Relaxed point defects in NbCo2 (Fd-3m)

Each is one defect in a periodic cell, named by the atoms that it adds and removes. Nearby atoms may have rearranged, and its site needn't be the most stable one. Unless it was free, the lattice is the bulk crystal's, which may come from another functional.

One interstitial O atom (Co8Nb4O, net moment 13.5 μB), relaxed in r2SCAN with the lattice free:
13
Lattice="3.4427 -3.5746 0.1299 3.4433 3.5722 0.1287 0.2503 0.0003 6.7283" pbc="T T T"
Nb 0.92 0.561 0.848
O 4.361 -1.006 0.976
Co 3.582 1.753 1.821
Co 5.441 0.157 2.03
Nb 2.86 -0.867 2.529
Co 0.203 -0.006 3.389
Co 1.946 1.795 3.462
Nb 4.486 0.97 4.339
Co 1.883 -0.007 5.031
Co 3.587 -1.778 5.091
Nb 6.116 -0.866 6.152
Co 3.532 0.159 6.65
Co 5.393 1.751 6.857
